Relaxed structures from a DFT study of a Si vacancy near the interface of SiO2 on the polar faces of 4H-SiC

They can include metastable forms and reference structures, such as a clean host or a free molecule. Learned potentials proposed many of the starting structures, and made any amorphous part.

A periodic cell (C91H8O63Si119, charge -1, net moment 1 μB), relaxed in r2SCAN:
281
Lattice="11.0972 0 0 -0.4268 11.089 0 -0.8096 0.6209 25.9901" pbc="T T T"
C 4.054 4.601 0.519
C 3.162 7.588 0.636
C 7.953 1.005 0.744
C 4.924 1.601 0.657
C 0.964 5.265 0.742
C 6.151 6.825 0.711
C 8.266 8.988 0.705
C 10.84 0.074 0.77
C 1.875 2.347 0.771
C 10.006 3.016 0.797
C 7.026 3.853 0.793
C 9.174 6.028 0.829
C 0.173 8.247 0.813
C 5.296 9.778 0.782
C 2.308 10.522 0.763
Si 3.615 2.863 1.248
Si 2.744 5.817 1.189
Si 5.733 5.094 1.316
Si 4.869 8.048 1.345
Si 7.025 10.282 1.28
Si 1.45 0.623 1.389
Si 6.591 2.138 1.365
Si 0.595 3.545 1.405
Si 8.73 4.28 1.415
Si 7.846 7.281 1.371
Si 1.884 8.779 1.355
Si 9.974 9.459 1.387
Si 4.025 11.004 1.368
Si 9.622 1.329 1.51
Si -0.235 6.544 1.458
C 2.74 5.804 3.134
C 6.589 2.11 3.25
C 3.61 2.86 3.169
C 5.724 5.073 3.214
C 4.867 8.031 3.221
C 1.893 8.764 3.237
C 7.025 10.268 3.191
C 4.024 10.993 3.242
C 1.458 0.627 3.264
C 9.589 1.349 3.344
C 0.604 3.574 3.281
C 8.727 4.316 3.284
C -0.234 6.526 3.307
C 7.867 7.274 3.251
C 9.99 9.477 3.263
Si 2.329 4.088 3.834
Si 4.437 6.301 3.838
Si 6.162 0.382 3.866
Si 3.175 1.137 3.863
Si 0.201 1.855 3.932
Si 8.292 2.601 3.929
Si 5.3 3.346 3.854
Si 10.425 4.806 3.94
Si 7.438 5.549 3.897
Si 1.482 7.03 3.875
Si 9.573 7.76 3.915
Si 6.582 8.525 3.851
Si 3.594 9.262 3.876
Si 0.608 9.983 3.892
Si 8.716 10.705 3.905
C 6.159 0.361 5.749
C 5.302 3.337 5.747
C 2.332 4.086 5.738
C 4.438 6.301 5.735
C 6.58 8.514 5.739
C 3.176 1.129 5.761
C 0.193 1.854 5.799
C 8.291 2.603 5.813
C 10.419 4.807 5.822
C 7.442 5.545 5.795
C 1.473 7.029 5.757
C 9.575 7.762 5.784
C 3.593 9.255 5.766
C 0.61 9.985 5.781
C 8.713 10.701 5.777
Si 1.472 0.624 6.408
Si 9.569 1.337 6.384
Si 6.57 2.081 6.374
Si 3.6 2.853 6.388
Si 0.63 3.591 6.393
Si 5.716 5.074 6.371
Si 2.741 5.808 6.4
Si 7.874 7.276 6.414
Si 4.877 8.021 6.385
Si 1.89 8.747 6.411
Si 9.999 9.477 6.415
Si 7.006 10.22 6.402
Si 4.024 10.975 6.393
Si 8.724 4.34 6.525
Si -0.249 6.536 6.462
C 9.586 1.278 8.242
C 6.522 2.029 8.241
C 5.703 5.064 8.242
C 7.765 7.383 8.233
C 1.477 0.628 8.293
C 3.599 2.845 8.284
C 0.639 3.581 8.258
C 2.742 5.795 8.297
C -0.162 6.568 8.272
C 4.866 8.015 8.28
C 1.89 8.765 8.3
C 10.011 9.478 8.293
C 7.006 10.233 8.292
C 4.014 10.964 8.286
C 8.672 4.138 8.405
Si 10.066 2.968 8.81
Si 6.901 3.745 8.796
Si 7.862 0.863 8.89
Si 4.845 1.589 8.924
Si 1.9 2.365 8.921
Si 4.012 4.575 8.918
Si 0.991 5.332 8.922
Si 6.176 6.783 8.905
Si 3.165 7.528 8.922
Si 0.164 8.215 8.915
Si 8.306 8.981 8.918
Si 5.301 9.737 8.92
Si 2.319 10.475 8.917
Si -0.657 11.188 8.898
Si 8.73 4.368 10.354
C 6.951 3.821 10.646
C 10.057 3.063 10.673
C 7.875 0.897 10.796
C 4.861 1.627 10.849
C 1.901 2.394 10.828
C 4.029 4.595 10.828
C 1.044 5.328 10.847
C 6.159 6.815 10.806
C 3.184 7.555 10.837
C 0.167 8.257 10.822
C 8.302 8.998 10.82
C 5.305 9.769 10.831
C 2.317 10.503 10.811
C -0.664 11.244 10.789
C 9.094 5.845 11.287
Si 1.468 0.664 11.406
Si 9.593 1.413 11.388
Si 6.593 2.153 11.382
Si 0.59 3.612 11.438
Si 5.77 5.077 11.372
Si 1.882 8.781 11.431
Si 10.011 9.525 11.41
Si 7.02 10.261 11.433
Si 3.594 2.891 11.49
Si 2.758 5.834 11.463
Si -0.251 6.531 11.478
Si 7.857 7.274 11.467
Si 4.895 8.053 11.472
Si 4.014 10.987 11.476
C 8.86 4.844 12.547
C 1.479 0.708 13.269
C 9.588 1.527 13.346
C 6.644 2.246 13.295
C 5.827 5.119 13.252
C 1.894 8.84 13.312
C 10.015 9.612 13.284
C 7.02 10.335 13.329
C 0.57 3.663 13.397
C 2.798 5.888 13.377
C -0.222 6.622 13.396
C 7.872 7.376 13.369
C 4.921 8.093 13.429
C 4.034 11.024 13.406
C 3.595 2.947 13.464
Si 8.385 3.009 13.576
Si 7.637 5.545 13.739
Si 10.236 4.892 13.79
Si 6.192 0.5 13.936
Si 5.371 3.454 13.932
Si 4.568 6.33 13.922
Si 9.602 7.881 13.899
Si 0.622 10.081 13.894
Si 8.723 10.853 13.912
Si 3.167 1.182 13.964
Si 0.224 1.919 13.969
Si 2.254 4.227 14.04
Si 1.471 7.13 13.951
Si 6.647 8.609 14.014
Si 3.568 9.262 14.042
C 8.708 4.38 14.893
H 1.368 7.221 15.4
O 9.527 8.039 15.53
O 0.672 10.241 15.546
O 6.079 0.549 15.557
O 2.948 1.069 15.601
O 0.406 1.684 15.641
O 5.56 3.64 15.571
O 4.811 6.177 15.555
O 8.738 10.625 15.557
O 1.991 4.509 15.666
O 6.971 8.693 15.654
O 3.344 8.991 15.669
H 8.634 4.21 15.963
Si 1.52 0.582 16.218
Si 8.484 9.123 16.153
Si 5.208 4.917 16.502
Si 6.222 0.823 17.126
H 10.376 1.754 17.071
Si 2.425 5.149 17.098
O 2.492 6.765 17.134
Si 3.09 8.279 17.118
O 7.444 1.856 17.334
O 3.902 4.556 17.389
O 6.295 5.292 17.637
O 4.883 1.52 17.737
O 8.773 9.073 17.724
O 1.641 0.446 17.825
O 4.55 8.23 17.796
O 6.071 10.474 17.84
O 10.013 1.562 17.949
O 2.083 9.128 18.068
O 1.525 4.609 18.334
Si 8.615 2.204 18.389
O 8.753 3.829 18.499
Si 5.596 9.128 18.616
O 8.973 6.548 18.684
Si 8.411 8.057 18.926
Si 1.484 10.359 18.936
O 6.798 8.123 19.015
Si 4.564 2.262 19.147
Si 5.898 5.081 19.233
O 2.999 2.63 19.301
O 5.492 3.533 19.43
Si 8.723 5.136 19.461
Si 1.888 3.736 19.663
H 4.85 5.989 19.689
O 0.084 10.053 19.679
O 8.172 1.506 19.785
O 4.893 9.607 19.978
O 7.246 5.286 20.109
O 2.53 10.706 20.149
O 0.525 3.035 20.195
O 4.992 1.204 20.284
O 9.05 8.634 20.28
O 9.81 4.916 20.633
Si 4.079 10.807 20.662
Si -0.998 9.727 20.836
O 2.436 4.683 20.89
Si 8.673 1.207 21.289
Si -0.519 3.645 21.292
O 9.264 11.029 21.321
O 9.52 2.522 21.735
O 1.045 6.722 21.765
O -0.249 9.036 22.097
O 7.354 0.958 22.218
Si 1.652 5.274 22.189
O 4.521 10.703 22.217
O 0.407 4.247 22.499
Si 0.174 7.643 22.777
Si 5.631 11.533 23.079
O 9.953 6.786 23.219
O 2.53 5.527 23.523
O 5.231 1.569 23.858
O 8.839 4.43 24.108
O 1.121 7.907 24.067
O 4.058 3.673 24.223
O 9.761 1.999 24.323
O 5.078 5.952 24.325
O 3.925 8.14 24.279
O 6.662 8.218 24.285
O 2.387 10.083 24.342
O 8.704 10.342 24.339
O 6.166 10.627 24.29
O -0.006 11.206 24.34
O 2.621 1.542 24.371
Si 9.585 5.854 24.487
Si 3.667 5.154 24.628
Si 4.063 2.181 24.768
Si 5.314 7.477 24.838
Si 2.434 8.529 24.785
Si 7.308 9.639 24.845
Si 1.494 11.282 24.916
Si 9.627 11.593 24.9
Si 8.798 3.092 25.061
O 7.446 2.108 25.334
O -0.099 5.643 25.297
O 8.531 6.725 25.367
H 0.979 2.985 25.666
H 6.252 4.464 25.689
H -0.657 8.813 25.708
H 4.454 10.408 25.68

A periodic cell (C91H8O63Si119, charge -1, net moment 1 μB), relaxed in r2SCAN:
281
Lattice="11.0972 0 0 -0.4268 11.089 0 -0.8096 0.6209 25.9901" pbc="T T T"
C 4.054 4.622 0.502
C 4.925 1.621 0.639
C 3.163 7.611 0.623
C 7.954 1.028 0.728
C 0.966 5.287 0.724
C 6.152 6.849 0.696
C 8.269 9.013 0.695
C 10.844 0.096 0.755
C 1.879 2.368 0.753
C 10.008 3.038 0.777
C 7.027 3.876 0.77
C 9.176 6.052 0.809
C 0.176 8.273 0.797
C 5.297 9.802 0.775
C 2.31 10.546 0.751
Si 3.618 2.884 1.233
Si 2.747 5.839 1.172
Si 6.59 2.161 1.344
Si 5.733 5.116 1.296
Si 4.871 8.072 1.332
Si 1.887 8.803 1.341
Si 7.027 10.307 1.269
Si 1.452 0.647 1.377
Si 0.599 3.565 1.383
Si 8.731 4.303 1.39
Si -0.233 6.569 1.436
Si 7.848 7.306 1.353
Si 9.976 9.483 1.376
Si 4.027 11.028 1.358
Si 9.626 1.35 1.49
C 2.743 5.829 3.12
C 6.586 2.136 3.225
C 3.613 2.884 3.156
C 5.723 5.097 3.191
C 7.869 7.303 3.231
C 4.871 8.057 3.211
C 1.897 8.79 3.226
C 7.028 10.297 3.184
C 4.028 11.021 3.233
C 1.461 0.653 3.253
C 9.597 1.371 3.32
C 0.611 3.595 3.257
C 8.729 4.34 3.256
C -0.23 6.555 3.286
C 9.993 9.504 3.254
Si 5.304 3.372 3.841
Si 2.333 4.112 3.821
Si 4.442 6.326 3.825
Si 6.586 8.555 3.838
Si 6.165 0.414 3.858
Si 3.178 1.164 3.854
Si 0.202 1.881 3.919
Si 8.291 2.616 3.892
Si 10.434 4.828 3.902
Si 7.435 5.577 3.865
Si 1.487 7.056 3.854
Si 9.574 7.786 3.895
Si 3.599 9.291 3.864
Si 0.611 10.011 3.88
Si 8.72 10.736 3.897
C 6.163 0.401 5.746
C 5.307 3.367 5.737
C 2.337 4.112 5.728
C 7.438 5.577 5.748
C 4.446 6.33 5.724
C 1.482 7.058 5.745
C 6.584 8.549 5.731
C 3.178 1.159 5.753
C 0.194 1.884 5.789
C 8.29 2.615 5.755
C 10.432 4.832 5.772
C 9.577 7.79 5.774
C 3.599 9.289 5.755
C 0.613 10.015 5.771
C 8.719 10.737 5.773
Si 1.474 0.656 6.402
Si 9.568 1.384 6.387
Si 6.585 2.125 6.378
Si 3.608 2.882 6.384
Si 0.63 3.618 6.385
Si 8.724 4.354 6.436
Si 5.728 5.1 6.364
Si 2.754 5.832 6.385
Si -0.244 6.552 6.396
Si 7.869 7.295 6.386
Si 4.88 8.053 6.374
Si 1.897 8.782 6.393
Si 10.002 9.514 6.404
Si 7.009 10.261 6.396
Si 4.031 11.012 6.388
C 8.7 4.232 8.242
C 5.72 5.099 8.24
C -0.061 6.613 8.228
C 7.739 7.437 8.215
C 1.477 0.66 8.289
C 9.583 1.363 8.255
C 6.556 2.11 8.255
C 3.607 2.875 8.281
C 0.641 3.612 8.256
C 2.762 5.826 8.282
C 4.866 8.056 8.267
C 1.9 8.798 8.282
C 10.009 9.526 8.285
C 7.007 10.282 8.285
C 4.025 11.01 8.283
Si 10.015 3.111 8.829
Si 7.012 3.853 8.816
Si 7.869 0.921 8.903
Si 4.876 1.641 8.929
Si 1.902 2.394 8.918
Si 4.037 4.598 8.912
Si 1.044 5.322 8.922
Si 6.156 6.812 8.897
Si 3.174 7.558 8.915
Si 0.184 8.298 8.916
Si 8.301 9.042 8.915
Si 5.305 9.776 8.916
Si 2.328 10.518 8.913
Si -0.667 11.255 8.904
C 10.057 3.094 10.697
C 6.972 3.852 10.673
C 7.875 0.934 10.818
C 1.907 2.411 10.828
C 4.036 4.611 10.823
C 1.056 5.343 10.828
C 9.169 6.162 10.777
C 6.155 6.836 10.791
C 3.186 7.572 10.825
C 0.2 8.318 10.801
C 8.293 9.072 10.804
C 5.307 9.789 10.826
C 2.328 10.531 10.805
C -0.666 11.279 10.798
C 4.876 1.653 10.862
Si 8.737 4.387 10.979
Si 1.471 0.681 11.409
Si 9.587 1.438 11.434
Si 6.603 2.178 11.431
Si 0.598 3.624 11.447
Si 5.772 5.095 11.381
Si -0.242 6.584 11.385
Si 7.872 7.33 11.373
Si 1.898 8.81 11.423
Si 10.012 9.555 11.403
Si 7.017 10.297 11.437
Si 3.6 2.905 11.493
Si 2.764 5.845 11.454
Si 4.896 8.065 11.462
Si 4.021 11.006 11.475
C 8.748 4.39 12.748
C 1.475 0.689 13.272
C 5.814 5.093 13.266
C -0.274 6.556 13.305
C 7.892 7.299 13.288
C 1.881 8.811 13.302
C 10.014 9.576 13.275
C 7.017 10.298 13.332
C 9.583 1.471 13.419
C 6.62 2.194 13.369
C 0.565 3.637 13.407
C 2.785 5.869 13.366
C 4.916 8.068 13.413
C 4.02 10.995 13.404
C 3.583 2.931 13.464
Si 8.359 2.909 13.821
Si 10.194 4.814 13.812
Si 7.639 5.459 13.758
Si 9.594 7.829 13.848
Si 4.556 6.309 13.922
Si 1.426 7.087 13.904
Si 0.616 10.057 13.891
Si 8.726 10.799 13.928
Si 6.171 0.449 13.958
Si 3.163 1.16 13.963
Si 0.221 1.889 13.989
Si 5.351 3.426 13.955
Si 2.246 4.205 14.04
Si 6.658 8.546 13.968
Si 3.558 9.231 14.035
C 8.715 4.414 15.087
H 1.273 7.162 15.353
O 9.532 7.963 15.485
O 0.671 10.223 15.543
O 6.055 0.458 15.579
O 2.956 1.042 15.6
O 5.514 3.629 15.595
O 4.79 6.172 15.559
O 6.982 8.591 15.609
O 8.732 10.544 15.567
O 0.422 1.67 15.659
O 1.997 4.484 15.666
O 3.33 8.961 15.661
Si 8.485 9.031 16.129
Si 1.529 0.559 16.221
H 8.689 4.432 16.174
Si 5.189 4.919 16.516
Si 6.214 0.765 17.138
H 10.385 1.738 17.076
Si 2.404 5.138 17.097
O 2.448 6.755 17.107
Si 3.079 8.254 17.11
O 7.437 1.804 17.321
O 3.886 4.574 17.416
O 4.877 1.468 17.746
O 6.279 5.286 17.65
O 8.758 8.981 17.701
O 1.649 0.427 17.827
O 4.54 8.187 17.79
O 10.008 1.536 17.946
O 6.073 10.424 17.863
O 2.089 9.111 18.07
O 1.505 4.59 18.33
Si 8.602 2.164 18.379
O 8.728 3.787 18.513
Si 5.578 9.08 18.629
O 8.953 6.497 18.694
Si 8.393 8.004 18.929
Si 1.479 10.336 18.936
O 6.78 8.08 19.038
Si 4.555 2.226 19.145
Si 5.883 5.05 19.243
O 2.991 2.608 19.288
O 5.487 3.495 19.417
Si 8.703 5.091 19.475
Si 1.881 3.713 19.653
H 4.834 5.947 19.717
O 0.067 10.028 19.652
O 8.158 1.465 19.774
O 4.856 9.564 19.979
O 7.228 5.244 20.127
O 0.523 3.008 20.193
O 2.507 10.68 20.165
O 4.972 1.173 20.291
O 9.045 8.601 20.27
O 9.799 4.882 20.639
Si 4.06 10.774 20.668
Si 10.09 9.702 20.816
O 2.431 4.66 20.88
Si 8.664 1.177 21.276
Si -0.521 3.614 21.29
O 9.253 10.998 21.308
O 9.517 2.487 21.724
O 1.045 6.705 21.751
O -0.239 9.028 22.074
O 7.346 0.938 22.207
Si 1.648 5.257 22.177
O 4.518 10.673 22.22
O 0.406 4.226 22.493
Si 0.185 7.639 22.759
Si 5.621 11.525 23.069
O 9.958 6.792 23.2
O 2.527 5.518 23.509
O 5.217 1.571 23.83
O 1.133 7.914 24.046
O 8.835 4.449 24.091
O 4.085 3.691 24.213
O 9.762 2.019 24.311
O 5.075 5.978 24.307
O 3.928 8.167 24.265
O 6.667 8.238 24.272
O 2.383 10.104 24.329
O 8.703 10.364 24.325
O 6.159 10.646 24.297
O -0.006 11.225 24.325
O 2.617 1.567 24.357
Si 9.585 5.869 24.471
Si 3.671 5.169 24.611
Si 4.065 2.197 24.751
Si 5.315 7.5 24.822
Si 2.436 8.55 24.769
Si 7.31 9.66 24.835
Si 1.493 11.306 24.902
Si 9.628 11.613 24.885
Si 8.797 3.111 25.043
O 7.443 2.13 25.316
O -0.098 5.661 25.28
O 8.536 6.75 25.347
H 0.986 3.001 25.648
H 6.25 4.486 25.666
H -0.654 8.846 25.692
H 4.455 10.433 25.672

A periodic cell (C91H8O63Si119, charge -1, net moment 1 μB), relaxed in r2SCAN:
281
Lattice="11.0972 0 0 -0.4268 11.089 0 -0.8096 0.6209 25.9901" pbc="T T T"
C 4.067 4.638 0.507
C 3.178 7.63 0.632
C 7.968 1.043 0.75
C 4.942 1.638 0.654
C 0.979 5.305 0.735
C 6.166 6.865 0.705
C 8.282 9.031 0.709
C 10.855 0.115 0.775
C 1.89 2.387 0.767
C 10.02 3.055 0.794
C 7.042 3.893 0.783
C 9.192 6.071 0.821
C 0.189 8.293 0.809
C 5.313 9.82 0.79
C 2.325 10.566 0.764
Si 3.631 2.901 1.243
Si 2.76 5.856 1.181
Si 5.746 5.131 1.302
Si 4.888 8.089 1.344
Si 7.041 10.322 1.29
Si 1.465 0.666 1.391
Si 6.606 2.179 1.363
Si 0.611 3.586 1.4
Si 8.746 4.323 1.404
Si -0.218 6.589 1.449
Si 7.863 7.323 1.364
Si 1.901 8.823 1.353
Si 9.99 9.5 1.395
Si 4.043 11.047 1.371
Si 9.638 1.371 1.512
C 2.759 5.847 3.127
C 6.607 2.156 3.248
C 3.626 2.902 3.166
C 5.735 5.112 3.196
C 7.889 7.318 3.242
C 4.893 8.075 3.224
C 1.915 8.811 3.235
C 7.045 10.31 3.207
C 4.046 11.041 3.245
C 1.474 0.674 3.266
C 9.607 1.397 3.345
C 0.623 3.62 3.275
C 8.745 4.365 3.271
C -0.212 6.578 3.296
C 10.008 9.521 3.273
Si 2.346 4.132 3.831
Si 4.457 6.344 3.829
Si 6.183 0.431 3.874
Si 3.191 1.181 3.864
Si 0.217 1.905 3.935
Si 8.31 2.651 3.918
Si 5.316 3.389 3.85
Si 10.451 4.862 3.926
Si 7.445 5.597 3.863
Si 1.502 7.077 3.868
Si 9.595 7.798 3.923
Si 6.612 8.563 3.862
Si 3.619 9.31 3.872
Si 0.627 10.029 3.892
Si 8.738 10.755 3.917
C 5.315 3.379 5.747
C 2.346 4.133 5.738
C 7.441 5.596 5.746
C 4.468 6.345 5.724
C 6.187 0.418 5.763
C 3.19 1.174 5.762
C 0.208 1.908 5.803
C 8.308 2.664 5.808
C 10.446 4.875 5.799
C 1.522 7.085 5.751
C 9.599 7.796 5.801
C 6.62 8.549 5.771
C 3.629 9.311 5.757
C 0.631 10.031 5.78
C 8.737 10.766 5.792
Si 1.484 0.671 6.41
Si 9.586 1.413 6.402
Si 6.595 2.144 6.388
Si 3.61 2.897 6.39
Si 0.634 3.649 6.398
Si 8.739 4.415 6.418
Si 5.731 5.111 6.363
Si 2.773 5.855 6.383
Si 7.903 7.291 6.409
Si 4.9 8.065 6.376
Si 1.926 8.801 6.393
Si 10.018 9.523 6.417
Si 7.034 10.27 6.409
Si 4.049 11.03 6.395
Si -0.158 6.603 6.534
C 5.704 5.101 8.242
C 1.476 0.676 8.294
C 9.569 1.441 8.269
C 6.584 2.123 8.266
C 3.602 2.886 8.287
C 0.637 3.656 8.266
C 8.695 4.541 8.323
C 2.78 5.858 8.266
C 7.932 7.174 8.316
C 4.902 8.064 8.265
C 1.943 8.811 8.268
C 10.015 9.534 8.288
C 7.036 10.244 8.295
C 4.043 11.025 8.289
Si 6.969 3.868 8.845
Si 1.014 5.458 8.842
Si 0.227 8.208 8.823
Si 7.881 0.909 8.917
Si 4.876 1.654 8.939
Si 1.89 2.42 8.926
Si 10.032 3.185 8.864
Si 4.011 4.61 8.914
C 8.748 5.997 8.939
Si 6.152 6.808 8.894
Si 3.193 7.569 8.907
Si 8.332 8.983 8.912
Si 5.316 9.78 8.919
Si 2.329 10.525 8.913
Si -0.67 11.272 8.909
C 9.076 6.079 10.449
C 10.041 3.094 10.719
C 6.953 3.836 10.692
C 7.868 0.917 10.827
C 1.894 2.407 10.832
C 4.019 4.605 10.822
C 1.041 5.335 10.796
C 6.134 6.821 10.784
C 3.176 7.566 10.814
C 0.177 8.302 10.757
C 8.289 9.035 10.799
C 5.3 9.779 10.825
C 2.315 10.523 10.802
C -0.678 11.276 10.799
C 4.864 1.645 10.869
Si 8.707 4.346 11.065
Si -0.291 6.556 11.263
Si 7.86 7.283 11.345
Si 1.46 0.674 11.407
Si 9.58 1.425 11.445
Si 6.587 2.155 11.447
Si 0.596 3.631 11.444
Si 5.747 5.086 11.391
Si 2.736 5.838 11.437
Si 1.87 8.794 11.398
Si 10.011 9.538 11.378
Si 7.013 10.271 11.433
Si 3.583 2.9 11.495
Si 4.878 8.055 11.456
Si 4.007 10.992 11.474
C 8.719 4.363 12.793
C -0.33 6.532 13.211
C 1.461 0.676 13.27
C 5.793 5.079 13.274
C 7.885 7.264 13.251
C 1.858 8.791 13.284
C 10.001 9.56 13.256
C 7.007 10.276 13.325
C 9.568 1.456 13.429
C 6.605 2.176 13.383
C 0.546 3.628 13.41
C 2.76 5.857 13.353
C 4.9 8.051 13.403
C 4.005 10.977 13.401
C 3.567 2.918 13.464
Si 10.177 4.805 13.816
Si 7.616 5.443 13.783
Si 1.376 7.062 13.848
Si 9.579 7.81 13.808
Si 8.343 2.891 13.856
Si 4.528 6.298 13.919
Si 6.647 8.52 13.943
Si 0.6 10.04 13.88
Si 8.716 10.776 13.922
Si 6.156 0.424 13.958
Si 3.148 1.145 13.96
Si 0.209 1.877 13.991
Si 5.33 3.41 13.962
Si 2.229 4.194 14.036
Si 3.535 9.21 14.023
C 8.703 4.417 15.122
H 1.172 7.107 15.296
O 9.528 7.928 15.449
O 0.657 10.205 15.534
O 6.05 0.429 15.58
O 2.946 1.024 15.597
O 5.491 3.62 15.601
O 4.768 6.164 15.555
O 6.982 8.542 15.58
O 3.309 8.943 15.649
O 8.722 10.508 15.559
O 0.412 1.654 15.66
O 1.992 4.464 15.665
Si 8.482 8.988 16.107
Si 1.518 0.539 16.216
H 8.686 4.453 16.208
Si 5.172 4.915 16.517
Si 6.207 0.741 17.138
H 10.387 1.731 17.082
Si 2.387 5.13 17.092
O 2.415 6.748 17.078
Si 3.062 8.24 17.101
O 7.429 1.781 17.323
O 3.872 4.581 17.424
O 6.268 5.281 17.647
O 4.868 1.444 17.743
O 8.751 8.937 17.678
O 4.523 8.169 17.785
O 1.217 11.499 17.822
O 10.001 1.519 17.945
O 6.066 10.398 17.861
O 2.08 9.096 18.068
O 1.494 4.584 18.331
Si 8.596 2.145 18.38
O 8.72 3.767 18.515
Si 5.566 9.057 18.628
O 8.947 6.474 18.698
Si 8.384 7.982 18.923
Si 1.474 10.324 18.934
O 6.771 8.059 19.033
Si 4.548 2.209 19.139
Si 5.875 5.034 19.24
O 2.987 2.6 19.282
O 5.485 3.477 19.401
Si 8.695 5.069 19.481
O 0.061 10.02 19.649
Si 1.878 3.705 19.652
H 4.827 5.927 19.721
O 8.157 1.449 19.777
O 4.849 9.546 19.979
O 7.219 5.224 20.128
O 0.522 2.999 20.194
O 2.504 10.666 20.163
O 4.966 1.159 20.287
O 9.04 8.591 20.256
O 9.79 4.863 20.646
Si 4.057 10.76 20.669
Si 10.085 9.688 20.811
O 2.431 4.651 20.879
Si 8.664 1.163 21.279
Si -0.52 3.6 21.296
O 9.246 10.98 21.31
O 9.524 2.468 21.73
O 1.055 6.698 21.758
O -0.238 9.019 22.068
O 7.344 0.932 22.208
Si 1.654 5.247 22.181
O 4.52 10.667 22.22
O 0.409 4.218 22.495
Si 0.199 7.639 22.764
Si 5.62 11.521 23.072
O 9.972 6.796 23.21
O 2.537 5.505 23.511
O 5.218 1.569 23.833
O 1.154 7.926 24.044
O 8.842 4.462 24.108
O 4.122 3.705 24.229
O 9.772 2.037 24.327
O 5.082 5.998 24.312
O 3.943 8.191 24.274
O 6.683 8.252 24.286
O 2.39 10.124 24.34
O 8.712 10.385 24.34
O 6.165 10.652 24.305
O 0.004 11.244 24.342
O 2.627 1.592 24.375
Si 9.597 5.88 24.485
Si 3.685 5.179 24.617
Si 4.082 2.21 24.763
Si 5.327 7.519 24.832
Si 2.449 8.569 24.777
Si 7.321 9.676 24.849
Si 1.504 11.327 24.917
Si 9.638 11.632 24.904
Si 8.806 3.126 25.062
O 7.453 2.141 25.336
O -0.084 5.674 25.292
O 8.552 6.766 25.359
H 0.994 3.022 25.663
H 6.266 4.497 25.679
H -0.643 8.869 25.704
H 4.476 10.453 25.687
